Relaxed surfaces of Ce3N4 (I-43d)

Miller indices refer to the conventional cell with roughly a = 7.3 Å. A slab's termination, or an adsorbate's site, needn't be the most stable one. Unless it was free, the lattice is the bulk crystal's, which may come from another functional.

A (100) slab (18 Ce and 24 N atoms), relaxed in r2SCAN with the first 17 atoms held:
42
Lattice="7.4158 0 0 0 7.4158 0 0 0 26.1708" pbc="T T F"
N 1.46 5.168 10.965
N 5.956 5.956 10.965
Ce 3.708 5.562 11.498
N 3.314 0.394 12.031
N 4.102 3.314 12.031
Ce 5.562 0.927 12.425
Ce 1.854 2.781 12.425
N 0.394 0.394 12.819
N 7.022 3.314 12.819
Ce 0 5.562 13.352
N 2.248 5.168 13.885
N 5.168 5.956 13.885
Ce 2.781 0 14.279
Ce 4.635 3.708 14.279
N 5.168 1.46 14.673
N 2.248 2.248 14.673
Ce 0 1.854 15.206
Ce 0 1.854 8.116
N 7.257 4.038 8.405
N 0.159 7.085 8.405
Ce 1.95 5.048 8.661
Ce 5.465 6.076 8.661
N 3.99 4.179 9.086
N 3.425 6.945 9.086
Ce 3.708 1.854 9.7
N 5.94 1.599 9.889
N 1.476 2.109 9.889
Ce 6.568 3.764 10.633
Ce 0.848 7.36 10.633
N 6.99 4.081 15.778
N 0.426 7.043 15.778
Ce 1.872 4.744 16.276
Ce 5.544 6.38 16.276
N 4.132 3.998 16.566
N 3.284 7.126 16.566
Ce 3.708 1.854 16.926
N 6.053 1.334 17.489
N 1.362 2.374 17.489
Ce 0.758 0.249 17.937
Ce 6.658 3.459 17.937
N 0.623 5.314 18.221
N 6.792 5.81 18.221

A (100) slab (18 Ce and 24 N atoms), relaxed in r2SCAN with the first 16 atoms held:
42
Lattice="7.4158 0 0 0 7.4158 0 0 0 26.7037" pbc="T T F"
Ce 1.854 4.635 11.498
Ce 5.562 6.489 11.498
N 4.102 4.102 11.892
N 3.314 7.022 11.892
Ce 3.708 1.854 12.425
N 5.956 1.46 12.958
N 1.46 2.248 12.958
Ce 0.927 0 13.352
Ce 6.489 3.708 13.352
N 1.46 5.168 13.746
N 5.956 5.956 13.746
Ce 3.708 5.562 14.279
N 3.314 0.394 14.812
N 4.102 3.314 14.812
Ce 5.562 0.927 15.206
Ce 1.854 2.781 15.206
Ce 5.848 0.793 8.043
N 6.186 3.07 8.335
N 0.29 0.101 8.352
Ce 7.373 5.155 8.736
N 5.338 5.844 9.163
N 2.164 5.249 9.372
Ce 4.414 3.654 9.562
Ce 2.644 0.012 9.678
N 5.088 1.233 10.067
N 2.309 2.144 10.191
Ce 0.037 1.878 10.591
N 7.061 4.095 11.028
N 0.407 7.07 11.171
N 0.407 0.346 15.532
N 7.061 3.32 15.676
Ce 0.037 5.538 16.113
N 2.309 5.271 16.513
N 5.088 6.183 16.636
Ce 2.644 7.404 17.025
Ce 4.414 3.761 17.142
N 2.164 2.166 17.332
N 5.338 1.572 17.541
Ce 7.373 2.261 17.968
N 6.186 4.346 18.368
N 0.29 7.315 18.351
Ce 5.848 6.623 18.661

A (211) slab (24 Ce and 32 N atoms), relaxed in r2SCAN with the first 20 atoms held:
56
Lattice="6.4223 0 0 0 10.4875 0 0 0 27.6899" pbc="T T F"
N 1.913 5.801 12.331
Ce 5.887 7.21 12.275
Ce 2.676 8.521 12.275
N 5.124 9.93 12.331
Ce 3.746 1.311 12.653
Ce 0.535 3.933 12.653
N 1.913 0 13.297
N 5.124 5.244 13.297
N 6.195 2.065 13.845
N 2.984 3.179 13.845
N 0.683 7.866 14.167
N 3.894 7.866 14.167
Ce 2.676 5.899 14.545
Ce 5.887 9.832 14.545
Ce 1.606 1.966 15.302
Ce 4.817 3.277 15.302
N 4.054 0.557 15.359
N 0.843 4.686 15.359
Ce 5.887 6.555 15.68
Ce 2.676 9.177 15.68
N 2.512 1.651 7.991
Ce 4.697 6.168 8.375
N 6.189 7.768 8.359
N 3.076 8.183 8.404
Ce 1.798 10.085 8.498
Ce 1.23 3.237 9.012
N 3.009 4.721 9.15
N 6.397 5.068 9.162
N 6.258 0.664 9.311
Ce 4.275 1.991 9.252
Ce 1.54 6.812 9.404
Ce 4.962 9.132 9.693
N 3.244 0.125 10.167
N 4.27 7.037 10.765
N 0.917 8.575 10.857
N 1.859 2.769 11.085
N 5.038 2.688 11.188
Ce 3.657 4.63 11.488
Ce 0.529 0.711 11.596
N 4.112 5.15 16.205
N 0.905 10.47 16.168
N 5.101 8.644 16.727
N 2.095 7.284 16.855
N 5.789 2.446 17.257
N 2.655 2.536 17.323
Ce 4.461 0.644 17.613
Ce 1.846 4.921 17.734
N 6.099 6.246 18.096
Ce 0.638 8.686 18.18
Ce 3.933 7.645 18.409
N 2.714 9.676 18.374
Ce 1.136 1.632 18.716
Ce 5.151 4.349 18.679
N 6.094 10.432 19.009
N 3.393 5.714 19.1
N 0.698 3.675 19.303

A (321) slab (36 Ce and 48 N atoms), relaxed in r2SCAN with the first 29 atoms held:
84
Lattice="6.4223 0 0 -2.1408 16.02 0 0 0 28.3143" pbc="T T F"
Ce 1.606 15.019 12.212
N -0.228 13.61 12.597
Ce 0.535 1.573 12.708
N 1.913 3.469 12.745
Ce -0.535 4.863 12.956
Ce 0.535 8.868 12.956
N 1.753 10.871 12.956
N 4.964 10.871 12.956
Ce 2.676 6.151 13.203
N 5.124 7.524 13.525
N 4.054 15.533 13.525
N 5.124 2.739 13.587
N 2.984 0.608 13.736
Ce 3.746 12.73 13.699
Ce 3.746 9.297 14.194
N 1.913 7.888 14.578
Ce 0.535 11.872 14.69
N 1.913 13.767 14.727
Ce 2.676 3.147 14.937
N 0.683 5.149 14.937
N 3.894 5.149 14.937
Ce -0.535 15.162 14.937
Ce 4.817 0.429 15.185
N 0.843 1.802 15.507
N -0.228 9.812 15.507
N -1.298 13.038 15.569
Ce -0.535 7.009 15.681
N 2.984 10.907 15.718
Ce 5.887 3.576 16.176
N 5.39 2.153 8.208
Ce 4.793 4.192 8.924
N 3.746 15.038 8.875
Ce 2.783 13.071 9.009
Ce 4.115 0.35 9.05
N -0.313 6.007 9.183
Ce 0.773 1.78 9.281
N 2.883 6.771 9.267
N 2.799 3.117 9.516
N 2.109 10.947 9.638
Ce 1.549 8.424 9.654
N 1.12 14.311 9.797
N -1.411 12.339 10.002
Ce 1.564 5.061 10.141
N -0.14 3.409 10.516
Ce 4.749 7.175 10.594
N -0.257 9.171 10.764
Ce -1.436 14.563 10.811
N 1.818 0.713 10.984
N 4.972 0.699 11.031
Ce 3.863 10.609 11.021
Ce 0.506 11.82 11.119
N 2.928 8.549 11.488
N 4.011 5.192 11.563
N 3.012 13.259 11.622
Ce 3.667 2.531 11.677
N 0.823 6.363 11.902
N 4.122 2.194 16.479
Ce 2.609 6.045 16.646
N 4.06 8.019 16.821
Ce 1.691 9.46 16.83
Ce 2.906 13.233 16.763
N 0.573 15.418 17.117
N 3.803 15.424 17.203
N 1.801 3.82 17.447
N 0.989 7.328 17.419
Ce 4.937 10.251 17.493
N 0.884 11.762 17.641
Ce 1.209 1.299 17.726
N 5.084 5.148 17.787
Ce -0.357 13.593 18.099
N 4.071 12.252 18.443
Ce 4.318 0.001 18.719
Ce 3.791 3.465 18.738
N 5.899 2.487 18.829
Ce 4.528 7.18 19.05
N -0.557 9.045 19.106
N 2.644 9.641 19.058
N 2.861 1.521 19.235
Ce 0.581 4.578 19.238
N 1.486 13.859 19.326
N 2.571 5.957 19.381
Ce 2.194 11.704 19.554
Ce 1.253 7.88 19.778
N -0.231 6.337 20.232

A (310) slab (30 Ce and 40 N atoms), relaxed in r2SCAN with the first 28 atoms held:
70
Lattice="7.4158 0 0 -3.7079 11.7254 0 0 0 28.0531" pbc="T T F"
N 5.956 1.847 11.806
Ce -0.927 9.967 12.143
N 2.248 6.361 12.48
Ce 5.562 3.811 13.023
Ce 0 6.742 13.023
N -3.314 11.227 12.979
N 3.314 0.249 13.228
N 5.168 6.112 13.228
Ce 0.927 1.759 13.316
N 3.314 3.268 13.403
N 1.46 9.131 13.403
Ce 3.708 8.501 13.609
Ce 1.854 11.432 13.609
N 0.394 4.016 13.653
N -1.46 8.882 14.151
Ce 2.781 5.276 14.488
N 5.956 1.671 14.825
N 0.394 6.537 15.324
Ce 3.708 2.052 15.368
Ce -1.854 10.846 15.368
N 1.46 1.422 15.573
N 3.314 7.284 15.573
N 5.168 4.441 15.749
Ce 0.927 8.794 15.661
N 3.314 10.304 15.749
Ce 0 3.811 15.954
Ce -1.854 6.742 15.954
N 0.394 11.051 15.998
N 5.726 4.183 8.031
Ce 3.64 4.84 8.374
N 1.456 3.742 8.541
Ce 1.703 1.597 8.646
Ce -0.078 5.675 8.613
N 0.501 8.992 8.573
Ce 0.904 11.215 8.729
N 5.275 6.747 8.847
N 6.875 0.663 8.897
N 3.924 1.587 9.024
Ce -1.671 8.897 9.001
N 2.18 6.246 9.514
Ce 6.127 2.802 9.631
N -1.464 10.999 9.67
Ce 1.722 8.281 10.445
N 4.059 4.188 10.527
N -0.439 4.942 10.712
Ce 3.686 11.331 10.746
N 1.38 10.781 10.804
N 1.512 1.989 10.938
N 3.984 8.832 10.887
Ce 4.675 6.444 11.017
N -0.556 8.047 11.12
Ce 1.765 4.419 11.17
Ce 3.709 1.517 11.389
N 2.214 4.243 16.522
Ce 6.171 0.484 16.918
N -1.342 8.622 17.04
Ce 1.973 6.21 17.638
N 3.924 2.04 17.651
N -0.368 2.482 17.754
N -2.234 11.377 17.837
Ce 1.707 1.782 18.041
Ce 4.962 4.061 18.026
N -0.446 5.476 17.952
N 1.376 8.218 17.972
Ce 3.776 9.425 18.086
N 4.243 6.159 18.416
Ce -0.137 10.296 18.436
N 2.153 10.823 18.546
Ce -1.169 7.165 19.127
N -1.582 9.118 19.655
